Relaxed structures from a DFT study of a regular O atom near the interface of amorphous Al2O3 on β-Ga2O3(-201)

They can include metastable forms and reference structures, such as a clean host or a free molecule. Learned potentials proposed many of the starting structures, and made any amorphous part.

A reaction's end (Al48Ga60HO162, charge +1), relaxed in r2SCAN:
271
Lattice="10.5862 0 0 0.3246 10.5813 0 0 0 25.3893" pbc="T T T"
Al 0.465 9.928 0.037
Ga 5.969 8.679 0.131
Ga 3.683 6.653 0.226
Ga 7.834 0.142 0.432
Ga 9.882 2.251 0.358
Ga 1.698 4.231 0.446
O 3.387 4.85 0.819
O 5.452 6.938 0.788
O 7.608 9.071 1.035
O 0.992 2.666 1.084
O 0.408 5.511 1.074
O 4.765 9.949 1.104
O 9.594 0.467 1.185
O 3.886 1.909 1.236
O 6.211 4.014 1.153
O 8.393 6.131 1.166
O 6.651 1.43 1.26
O 2.611 7.689 1.284
O 10.492 8.489 1.313
O 1.851 10.425 1.316
O 8.821 3.384 1.415
Ga 6.462 5.88 2.023
Ga 4.346 3.757 2.089
Ga 2.082 1.597 2.233
Ga 1.044 7.181 2.247
Ga 8.695 8.02 2.189
Ga 3.216 9.271 2.168
Ga 5.072 0.788 2.418
Ga 7.274 2.895 2.479
Ga 9.386 4.943 2.485
Ga 10.847 10.108 2.636
O 4.945 5.304 3.129
O 2.769 3.206 3.164
O 7.126 7.356 3.159
O 3.321 0.382 3.298
O 5.509 2.523 3.332
O 9.9 6.712 3.261
O 7.668 4.635 3.357
O 2.078 6.027 3.429
O 4.292 8.185 3.419
O 1.495 8.828 3.409
O 0.634 1.073 3.491
O 9.263 9.442 3.459
O 6.46 10.253 3.509
O 8.329 1.762 3.599
O 10.527 3.925 3.573
Ga 3.79 6.492 3.956
Ga 5.992 8.532 4.014
Ga 10.013 2.26 4.149
Ga 1.665 4.354 4.071
Ga 7.798 0.098 4.156
Ga 9.759 6.883 5.131
Ga 3.198 0.523 5.153
Ga 5.382 2.65 5.189
Ga 7.562 4.77 5.205
Ga 1.388 8.954 5.248
O 4.898 0.962 5.72
O 9.266 5.21 5.731
O 0.852 7.28 5.747
O 7.076 3.085 5.755
O 3.071 9.436 5.757
O 4.227 3.843 5.938
O 1.496 4.489 5.936
O 6.413 5.965 5.943
O 3.669 6.608 5.866
O 8.614 8.058 5.947
O 5.867 8.713 5.899
O 7.692 0.261 5.998
O 2.065 1.716 5.963
O 9.874 2.39 5.998
O 10.799 10.166 5.982
Ga 4.855 5.386 6.934
Ga 4.104 8.354 6.938
Ga 0.509 1.134 6.98
Ga 8.112 2.027 7.009
Ga 2.683 3.253 6.967
Ga 10.294 4.144 6.982
Ga 1.904 6.234 6.954
Ga 7.058 7.492 6.951
Ga 9.239 9.589 6.981
Ga 6.26 10.484 6.969
O 9.324 0.776 8.003
O 6.554 1.443 8.009
O 0.923 2.901 7.991
O 8.739 3.571 8.017
O 3.109 5.025 7.983
O 0.356 5.658 8.011
O 5.284 7.128 7.971
O 2.535 7.779 7.964
O 7.466 9.231 7.988
O 4.725 9.89 7.986
O 1.542 0.07 8.226
O 3.719 2.196 8.209
O 5.89 4.329 8.209
O 8.086 6.434 8.216
O 10.272 8.53 8.227
Ga 3.245 0.507 8.755
Ga 5.405 2.649 8.769
Ga 7.579 4.766 8.782
Ga 9.783 6.851 8.786
Ga 1.387 8.962 8.77
Ga 0.798 3.046 9.841
Ga 2.974 5.163 9.844
Ga 5.171 7.267 9.828
Ga 7.356 9.364 9.842
Ga 9.208 0.906 9.852
O 0.308 1.369 10.424
O 2.49 3.483 10.415
O 4.664 5.603 10.43
O 6.857 7.693 10.431
O 9.037 9.815 10.432
O 3.128 0.644 10.622
O 8.051 2.108 10.627
O 5.293 2.775 10.637
O 10.229 4.242 10.63
O 4.007 8.447 10.615
O 1.253 9.1 10.637
O 6.196 10.568 10.613
O 7.475 4.899 10.656
O 1.828 6.351 10.661
O 9.666 6.995 10.658
Ga 1.356 0.282 11.621
Ga 6.488 1.525 11.617
Ga 3.542 2.414 11.644
Ga 8.677 3.658 11.622
Ga 4.644 9.987 11.614
Ga 5.693 4.539 11.662
Ga 0.263 5.776 11.673
Ga 7.892 6.634 11.69
Ga 2.459 7.88 11.655
Ga 10.087 8.744 11.663
O 2.003 1.806 12.645
O 10.706 10.297 12.65
O 4.742 1.177 12.707
O 6.918 3.295 12.68
O 4.143 3.959 12.67
O 6.332 6.055 12.71
O 8.534 8.168 12.679
O 2.873 9.616 12.661
O 9.115 5.418 12.759
O 0.678 7.548 12.787
O 5.679 8.92 12.841
O 7.517 0.468 12.861
O 9.707 2.609 12.855
O 1.299 4.703 12.862
O 3.461 6.859 12.953
Ga 9.22 0.922 13.359
Ga 0.837 3.012 13.35
Ga 7.369 9.358 13.39
Ga 2.978 5.158 13.451
Ga 5.167 7.269 13.452
Al 6.818 3.403 14.432
Al 2.777 9.738 14.425
Al 4.666 1.208 14.501
Al 9.125 5.511 14.564
Al 0.542 7.663 14.594
O 4.436 10.155 14.932
O 6.298 1.778 14.997
O 8.489 3.891 15.041
O 10.75 5.992 15.117
O 1.294 0.262 15.154
O 9.086 1.047 15.217
O 0.793 2.925 15.199
O 5.661 4.53 15.229
O 2.139 8.253 15.161
O 2.884 5.064 15.267
O 7.996 6.671 15.321
O 5.329 7.371 15.311
O 7.272 9.482 15.253
O 3.553 2.318 15.363
O 9.959 8.781 15.424
Al 6.414 6.07 15.942
Al 1.912 1.714 15.996
Al 7.233 0.613 16.081
Al 4.057 3.912 16.115
Al 9.814 2.73 16.178
Al 5.531 9.043 16.156
Al 10.491 10.384 16.19
H 7.867 3.282 16.339
Al 1.366 5.186 16.439
Al 8.438 8.22 16.382
O 5.612 0.135 17.024
O 7.945 2.56 17.017
Al 2.319 8.329 16.965
O 0.11 1.404 17.141
O 10.476 4.185 17.178
O 1.493 6.798 17.343
O 6.748 8.094 17.339
O 3.936 9.049 17.252
O 8.672 10.381 17.281
O 2.635 4.17 17.425
O 6.926 5.277 17.436
O 1.022 9.488 17.457
O 2.607 1.044 17.551
O 5.085 3.544 17.716
O 9.306 7.206 17.702
Al 4.082 0.132 17.913
Al 1.079 0.449 18.305
Al 6.905 3.504 18.274
Al 8.226 5.967 18.395
Al 3.768 4.116 18.746
Al 0.333 7.427 18.709
Al 7.769 0.47 18.909
Al 10.216 4.105 18.927
O 8.461 4.285 19.044
O 6.644 1.889 19.141
Al 6.605 8.25 19.125
O 10.701 5.747 19.556
O 2.084 7.907 19.618
O 4.377 0.43 19.655
O 4.141 5.565 19.661
O 7.475 6.807 19.743
O 4.902 8.333 19.706
O 7.524 9.592 19.755
O 9.135 0.671 19.929
O 0.459 2.863 19.854
O 10.286 8.578 19.936
O 1.162 0.167 19.967
O 3.465 2.917 20.004
Al 3.583 7.177 20.129
Al 5.197 2.047 20.261
Al 1.924 3.057 20.837
Al 4.412 9.705 20.802
Al 10.525 1.259 20.931
O 5.821 3.72 20.889
Al 1.223 9.096 20.87
Al 9.06 9.575 20.921
Al 5.025 5.294 21.324
Al 0.324 5.817 21.314
Al 7.985 6.486 21.421
O 1.66 4.652 21.672
O 9.243 5.231 21.843
O 4.084 6.851 21.804
O 2.915 9.415 21.769
O 10.604 10.221 21.942
O 5.413 1.47 21.952
O 1.56 1.81 21.966
O 0.909 7.321 22.003
O 8.648 8.017 21.955
O 6.399 6.222 22.081
O 5.548 9.306 22.081
O 9.496 2.199 22.244
O 8.145 10.543 22.33
Al 5.616 3.119 22.749
O 4.289 4.371 22.719
Al 6.16 0.059 22.753
Al 5.48 7.633 22.838
Al 8.898 3.726 22.904
Al 9.257 0.641 23.239
Al 2.658 4.747 23.17
O 7.192 3.691 23.471
Al 3.102 9.402 23.567
Al 1.736 1.711 23.693
Al 0.985 7.359 23.742
Al 8.626 8.273 23.709
O 6.914 7.948 24
O 3.057 0.523 24.101
O 2.07 3.399 24.153
O 2.205 6.122 24.21
O 9.873 7.026 24.249
O 4.267 8.15 24.19
O 1.525 8.944 24.266
O 0.236 1.018 24.368
O 5.273 2.406 24.394
O 9.755 4.136 24.413
O 9.412 9.719 24.416
O 6.194 10.488 24.502
O 8.26 1.666 24.681
Al 4.49 0.964 25.148
Al 6.817 2.872 25.145
Al 9.589 5.644 25.308

A reaction's end (Al48Ga60HO162, charge +1), relaxed in r2SCAN:
271
Lattice="10.5862 0 0 0.3246 10.5813 0 0 0 25.3893" pbc="T T T"
Al 0.461 9.916 0.031
Ga 5.974 8.665 0.13
Ga 3.682 6.644 0.225
Ga 9.879 2.24 0.348
Ga 7.829 0.129 0.424
Ga 1.691 4.223 0.441
O 3.38 4.843 0.82
O 5.451 6.929 0.791
O 7.605 9.062 1.04
O 0.987 2.658 1.083
O 0.399 5.502 1.071
O 4.765 9.942 1.105
O 9.591 0.456 1.178
O 3.882 1.9 1.239
O 6.205 4.007 1.159
O 8.39 6.122 1.163
O 6.654 1.422 1.263
O 2.612 7.682 1.284
O 10.49 8.48 1.31
O 1.85 10.418 1.314
O 8.813 3.375 1.405
Ga 6.462 5.872 2.025
Ga 4.343 3.752 2.087
Ga 2.081 1.592 2.23
Ga 1.042 7.177 2.245
Ga 8.695 8.013 2.188
Ga 3.215 9.267 2.167
Ga 5.071 0.784 2.421
Ga 7.273 2.888 2.481
Ga 9.386 4.936 2.476
Ga 10.846 10.105 2.63
O 4.942 5.299 3.132
O 2.767 3.201 3.166
O 7.126 7.35 3.162
O 3.32 0.378 3.3
O 5.508 2.518 3.334
O 9.898 6.708 3.259
O 7.669 4.63 3.355
O 2.074 6.025 3.43
O 4.29 8.183 3.42
O 1.493 8.825 3.408
O 0.633 1.069 3.491
O 9.264 9.438 3.459
O 6.459 10.25 3.513
O 8.329 1.76 3.602
O 10.524 3.922 3.571
Ga 3.787 6.49 3.953
Ga 5.991 8.529 4.013
Ga 10.014 2.257 4.15
Ga 1.663 4.351 4.069
Ga 7.799 0.095 4.155
Ga 9.756 6.889 5.127
Ga 3.196 0.529 5.153
Ga 5.381 2.654 5.189
Ga 7.562 4.776 5.201
Ga 1.383 8.961 5.246
O 4.895 0.969 5.724
O 9.265 5.216 5.731
O 0.848 7.288 5.748
O 7.075 3.092 5.756
O 3.066 9.444 5.759
O 4.226 3.849 5.938
O 1.494 4.493 5.935
O 6.412 5.971 5.941
O 3.666 6.613 5.864
O 8.613 8.065 5.948
O 5.864 8.719 5.899
O 7.692 0.269 5.998
O 2.066 1.722 5.968
O 9.876 2.397 5.999
O 10.799 10.175 5.986
Ga 4.854 5.392 6.931
Ga 1.904 6.242 6.949
Ga 7.056 7.501 6.949
Ga 4.102 8.362 6.935
Ga 0.509 1.143 6.984
Ga 8.111 2.036 7.008
Ga 2.684 3.261 6.968
Ga 10.295 4.151 6.98
Ga 9.237 9.599 6.982
Ga 6.258 10.493 6.969
O 9.323 0.79 8.008
O 6.556 1.453 8.015
O 0.924 2.911 7.996
O 8.74 3.578 8.02
O 3.109 5.033 7.98
O 0.356 5.665 8.011
O 5.28 7.137 7.966
O 2.533 7.787 7.965
O 7.464 9.244 7.986
O 4.722 9.899 7.99
O 1.54 0.085 8.236
O 3.722 2.208 8.217
O 5.889 4.338 8.211
O 8.084 6.444 8.215
O 10.271 8.543 8.228
Ga 3.245 0.519 8.76
Ga 5.408 2.659 8.779
Ga 7.579 4.775 8.78
Ga 9.783 6.862 8.777
Ga 1.387 8.973 8.769
Ga 0.799 3.062 9.845
Ga 2.979 5.176 9.838
Ga 5.164 7.286 9.82
Ga 7.349 9.394 9.838
Ga 9.204 0.93 9.855
O 0.298 1.395 10.442
O 2.491 3.502 10.419
O 4.664 5.623 10.427
O 6.851 7.72 10.414
O 9.033 9.837 10.429
O 5.866 0.019 10.609
O 3.122 0.669 10.63
O 10.225 4.249 10.641
O 4.004 8.469 10.61
O 1.253 9.118 10.637
O 8.055 2.127 10.659
O 5.301 2.801 10.65
O 7.476 4.913 10.655
O 1.828 6.364 10.652
O 9.668 7.01 10.651
Ga 1.358 0.306 11.63
Ga 6.482 1.547 11.636
Ga 8.672 3.681 11.64
Ga 2.457 7.898 11.647
Ga 4.644 10.009 11.611
Ga 3.532 2.439 11.659
Ga 5.696 4.562 11.664
Ga 0.271 5.786 11.658
Ga 7.887 6.665 11.661
Ga 10.088 8.765 11.659
O 10.704 10.325 12.641
O 4.738 1.208 12.712
O 1.983 1.84 12.658
O 6.919 3.344 12.727
O 4.145 3.981 12.68
O 9.112 5.448 12.745
O 6.335 6.089 12.688
O 8.532 8.191 12.662
O 2.879 9.637 12.666
O 0.688 7.562 12.78
O 5.683 8.949 12.827
O 7.511 0.491 12.869
O 9.662 2.674 12.947
O 1.288 4.713 12.868
O 3.458 6.87 12.937
Ga 9.216 0.943 13.353
Ga 0.821 3.034 13.408
Ga 5.163 7.294 13.425
Ga 7.372 9.375 13.405
Ga 2.969 5.176 13.45
Al 2.808 9.752 14.43
Al 4.671 1.248 14.507
Al 6.724 3.471 14.476
Al 9.127 5.681 14.505
Al 0.597 7.673 14.587
O 4.454 10.2 14.942
O 6.286 1.832 15.016
O 10.752 6.014 15.111
O 1.321 0.265 15.165
O 9.128 1.018 15.21
O 8.384 4.096 15.156
O 5.616 4.652 15.237
O 2.191 8.252 15.155
O 0.751 2.918 15.256
O 2.846 5.071 15.263
O 8.005 6.811 15.269
O 5.301 7.449 15.271
O 7.27 9.539 15.253
O 3.552 2.354 15.368
O 10.017 8.787 15.384
Al 1.921 1.728 16.019
Al 6.436 6.254 15.982
Al 7.322 0.711 16.11
Al 4.061 3.963 16.111
H 8.043 4.441 16.054
Al 5.551 9.101 16.126
Al 10.563 10.353 16.161
Al 9.746 2.628 16.305
Al 1.354 5.158 16.442
Al 8.49 8.338 16.414
O 8.021 2.311 17.033
Al 2.369 8.295 16.96
O 5.662 0.127 17.065
O 0.138 1.341 17.172
O 10.455 4.16 17.203
O 7.186 5.184 17.22
O 8.711 10.203 17.235
O 1.517 6.773 17.336
O 6.708 7.975 17.294
O 3.967 9.053 17.252
O 2.668 4.168 17.432
O 1.069 9.441 17.454
O 2.637 1.035 17.559
O 5.157 3.598 17.69
O 9.334 7.22 17.689
Al 4.117 0.128 17.933
Al 7.011 3.362 18.137
Al 1.124 0.394 18.31
Al 8.313 5.92 18.372
Al 3.824 4.101 18.742
Al 0.355 7.429 18.692
Al 7.787 0.455 18.844
Al 10.217 4.066 18.953
O 8.461 4.218 19.033
O 6.633 1.857 19.146
Al 6.606 8.201 19.098
O 10.667 5.735 19.546
O 2.095 7.873 19.623
O 4.383 0.411 19.677
O 4.175 5.547 19.669
O 7.473 6.737 19.69
O 4.913 8.304 19.709
O 7.54 9.552 19.691
O 9.136 0.643 19.901
O 0.477 2.833 19.858
O 10.303 8.563 19.928
O 1.177 0.137 19.974
O 3.492 2.903 19.993
Al 3.595 7.149 20.14
Al 5.225 2.033 20.285
Al 1.949 3.035 20.831
Al 4.419 9.68 20.807
Al 10.527 1.236 20.917
Al 1.228 9.069 20.878
Al 9.058 9.559 20.885
O 5.822 3.687 20.952
Al 5.032 5.266 21.343
Al 0.322 5.803 21.306
Al 7.983 6.454 21.387
O 1.667 4.639 21.656
O 9.243 5.205 21.831
O 4.083 6.827 21.817
O 2.92 9.388 21.774
O 8.64 7.991 21.92
O 10.602 10.204 21.931
O 5.41 1.443 21.976
O 1.573 1.794 21.963
O 0.906 7.306 22
O 6.405 6.212 22.066
O 5.554 9.282 22.084
O 9.493 2.178 22.233
O 8.145 10.511 22.314
O 4.286 4.364 22.75
Al 6.163 0.035 22.756
Al 5.612 3.101 22.768
Al 5.485 7.612 22.839
Al 8.893 3.704 22.901
Al 9.257 0.619 23.226
Al 2.65 4.737 23.168
O 7.193 3.679 23.488
Al 3.104 9.385 23.571
Al 1.739 1.696 23.69
Al 0.979 7.346 23.74
Al 8.625 8.259 23.677
O 6.918 7.931 23.996
O 3.058 0.507 24.105
O 2.06 3.387 24.149
O 2.194 6.109 24.212
O 9.866 7.011 24.235
O 4.269 8.134 24.195
O 1.524 8.929 24.264
O 0.235 1.003 24.361
O 5.274 2.391 24.41
O 9.756 4.121 24.408
O 9.41 9.699 24.404
O 6.201 10.471 24.507
O 8.259 1.647 24.673
Al 4.491 0.947 25.154
Al 6.82 2.86 25.154
Al 9.581 5.632 25.299

A reaction's end (Al48Ga60HO162, charge +1), relaxed in r2SCAN:
271
Lattice="10.5862 0 0 0.3246 10.5813 0 0 0 25.3893" pbc="T T T"
Al 0.465 9.94 0.034
Ga 5.969 8.686 0.128
Ga 3.683 6.659 0.225
Ga 7.833 0.149 0.426
Ga 9.882 2.259 0.355
Ga 1.698 4.235 0.45
O 3.388 4.856 0.82
O 5.452 6.944 0.785
O 7.61 9.077 1.031
O 0.992 2.671 1.085
O 0.408 5.517 1.074
O 4.767 9.954 1.103
O 9.594 0.473 1.182
O 3.887 1.914 1.236
O 6.212 4.02 1.153
O 8.393 6.136 1.165
O 6.652 1.435 1.258
O 2.611 7.695 1.282
O 10.491 8.495 1.311
O 1.852 10.431 1.315
O 8.82 3.389 1.414
Ga 6.462 5.884 2.021
Ga 4.346 3.76 2.088
Ga 2.082 1.601 2.233
Ga 1.044 7.186 2.247
Ga 8.694 8.025 2.187
Ga 3.217 9.276 2.166
Ga 5.073 0.791 2.416
Ga 7.275 2.898 2.478
Ga 9.385 4.947 2.484
Ga 10.847 10.111 2.633
O 4.946 5.308 3.128
O 2.769 3.209 3.163
O 7.126 7.36 3.156
O 3.322 0.384 3.297
O 5.51 2.525 3.332
O 9.9 6.715 3.26
O 7.668 4.637 3.358
O 2.078 6.03 3.429
O 4.291 8.187 3.418
O 1.495 8.83 3.408
O 0.634 1.075 3.491
O 9.263 9.445 3.458
O 6.459 10.255 3.509
O 8.328 1.765 3.599
O 10.526 3.928 3.573
Ga 3.79 6.494 3.955
Ga 5.991 8.534 4.013
Ga 10.013 2.263 4.149
Ga 1.665 4.356 4.069
Ga 7.798 0.101 4.155
Ga 9.759 6.88 5.13
Ga 3.199 0.52 5.152
Ga 5.383 2.646 5.189
Ga 7.563 4.766 5.205
Ga 1.388 8.951 5.247
O 4.898 0.959 5.721
O 9.267 5.207 5.732
O 0.852 7.277 5.746
O 7.077 3.081 5.757
O 3.071 9.433 5.756
O 4.228 3.839 5.939
O 1.497 4.484 5.935
O 6.413 5.96 5.944
O 3.67 6.604 5.865
O 8.613 8.054 5.948
O 5.867 8.71 5.899
O 7.692 0.258 5.998
O 2.067 1.712 5.964
O 9.875 2.386 5.999
O 10.8 10.163 5.983
Ga 4.855 5.381 6.935
Ga 4.104 8.35 6.938
Ga 0.511 1.13 6.981
Ga 8.111 2.022 7.01
Ga 2.684 3.248 6.967
Ga 10.295 4.138 6.981
Ga 1.905 6.229 6.952
Ga 7.057 7.488 6.95
Ga 9.239 9.586 6.98
Ga 6.259 10.48 6.969
O 9.323 0.771 8.004
O 6.554 1.437 8.013
O 0.924 2.895 7.992
O 8.739 3.565 8.018
O 3.11 5.019 7.984
O 0.357 5.652 8.008
O 5.282 7.123 7.972
O 2.534 7.773 7.962
O 7.464 9.226 7.988
O 4.725 9.886 7.988
O 1.545 0.066 8.228
O 3.721 2.191 8.212
O 5.89 4.323 8.212
O 8.084 6.428 8.217
O 10.271 8.527 8.227
Ga 3.246 0.503 8.76
Ga 5.405 2.644 8.775
Ga 7.58 4.76 8.783
Ga 9.784 6.845 8.779
Ga 1.388 8.957 8.767
Ga 0.799 3.033 9.842
Ga 2.976 5.148 9.845
Ga 5.167 7.255 9.83
Ga 7.349 9.353 9.841
Ga 9.204 0.896 9.853
O 0.307 1.355 10.421
O 2.491 3.47 10.418
O 4.664 5.591 10.432
O 6.853 7.682 10.432
O 9.029 9.805 10.434
O 3.132 0.64 10.631
O 8.044 2.091 10.634
O 5.293 2.765 10.646
O 10.226 4.225 10.629
O 3.998 8.436 10.609
O 1.252 9.091 10.634
O 6.19 10.552 10.626
O 7.474 4.884 10.658
O 1.826 6.336 10.658
O 9.668 6.981 10.651
Ga 1.351 0.275 11.625
Ga 6.48 1.515 11.627
Ga 8.677 3.64 11.626
Ga 4.633 9.97 11.617
Ga 3.539 2.406 11.66
Ga 5.692 4.526 11.67
Ga 0.262 5.759 11.667
Ga 7.894 6.612 11.684
Ga 2.454 7.867 11.653
Ga 10.09 8.728 11.653
O 10.699 10.28 12.646
O 4.756 1.182 12.736
O 1.996 1.799 12.652
O 6.924 3.285 12.695
O 4.14 3.952 12.675
O 6.333 6.04 12.711
O 8.537 8.145 12.666
O 2.871 9.612 12.661
O 9.703 2.576 12.847
O 9.12 5.406 12.757
O 0.682 7.537 12.778
O 5.656 8.893 12.838
O 7.494 0.45 12.874
O 1.292 4.685 12.859
O 3.454 6.844 12.951
Ga 7.354 9.323 13.348
Ga 9.207 0.895 13.36
Ga 0.822 2.999 13.363
Ga 2.966 5.145 13.452
Ga 5.159 7.239 13.461
Al 6.878 3.425 14.448
Al 2.778 9.753 14.423
Al 4.684 1.218 14.532
Al 9.146 5.496 14.567
Al 0.552 7.66 14.585
O 4.441 10.158 14.937
O 8.546 3.872 15.04
O 1.282 0.273 15.142
O 6.348 1.789 15.073
O 0.184 5.991 15.113
O 9.024 0.982 15.213
O 0.761 2.941 15.209
O 5.689 4.52 15.242
O 2.145 8.262 15.155
O 7.25 9.402 15.215
O 2.893 5.062 15.268
O 8.013 6.645 15.337
O 5.32 7.337 15.319
O 3.554 2.32 15.375
O 9.967 8.764 15.415
Al 7.246 0.436 16.02
Al 1.878 1.73 16.001
Al 6.43 6.061 15.969
Al 4.067 3.914 16.12
Al 9.733 2.814 16.191
Al 5.511 8.999 16.159
Al 10.491 10.381 16.178
H 7.375 2.564 16.391
Al 1.373 5.191 16.443
Al 8.464 8.197 16.397
O 5.625 0.092 17.013
Al 2.312 8.335 16.959
O 0.085 1.417 17.123
O 8.009 2.527 17.122
O 10.481 4.217 17.197
O 3.932 9.04 17.25
O 1.501 6.803 17.346
O 6.747 8.065 17.335
O 8.671 10.281 17.262
O 2.643 4.175 17.428
O 1.02 9.496 17.45
O 2.596 1.041 17.541
O 6.925 5.284 17.476
O 5.097 3.547 17.717
O 9.323 7.199 17.713
Al 4.078 0.128 17.899
Al 1.058 0.465 18.296
Al 6.928 3.539 18.314
Al 8.239 5.974 18.412
Al 3.778 4.122 18.746
Al 0.346 7.434 18.718
Al 7.766 0.491 18.872
Al 10.235 4.126 18.942
O 8.481 4.299 19.075
Al 6.609 8.258 19.121
O 6.631 1.901 19.152
O 4.373 0.435 19.642
O 10.718 5.761 19.57
O 2.086 7.92 19.619
O 4.142 5.574 19.66
O 4.905 8.341 19.702
O 7.524 9.611 19.736
O 7.487 6.824 19.752
O 9.137 0.688 19.894
O 0.469 2.873 19.855
O 10.289 8.591 19.935
O 1.16 0.181 19.959
O 3.469 2.926 20.005
Al 3.585 7.186 20.126
Al 5.19 2.054 20.258
Al 1.931 3.065 20.842
Al 4.412 9.715 20.796
Al 10.521 1.274 20.918
O 5.824 3.734 20.883
Al 1.223 9.115 20.866
Al 9.054 9.594 20.904
Al 5.028 5.307 21.323
Al 0.33 5.829 21.326
Al 7.989 6.502 21.428
O 1.663 4.66 21.678
O 4.086 6.863 21.801
O 2.915 9.43 21.766
O 9.247 5.247 21.851
O 10.598 10.241 21.929
O 5.402 1.482 21.951
O 1.563 1.818 21.967
O 0.913 7.335 22.008
O 8.65 8.037 21.954
O 6.401 6.233 22.082
O 5.549 9.318 22.076
O 9.496 2.213 22.235
O 8.143 10.565 22.316
Al 6.158 0.072 22.747
Al 5.617 3.129 22.746
O 4.291 4.382 22.718
Al 5.482 7.645 22.835
Al 8.899 3.737 22.902
Al 9.256 0.654 23.23
Al 2.662 4.755 23.174
O 7.193 3.7 23.468
Al 3.104 9.413 23.564
Al 1.738 1.72 23.692
Al 0.988 7.371 23.746
Al 8.629 8.282 23.708
O 6.916 7.958 23.998
O 3.058 0.533 24.102
O 2.073 3.407 24.155
O 2.21 6.133 24.212
O 4.269 8.162 24.187
O 9.876 7.035 24.25
O 1.527 8.957 24.265
O 0.235 1.029 24.364
O 5.275 2.417 24.392
O 9.755 4.142 24.414
O 9.411 9.731 24.408
O 6.196 10.498 24.498
O 8.26 1.675 24.677
Al 4.492 0.974 25.146
Al 6.819 2.881 25.142
Al 9.59 5.651 25.307
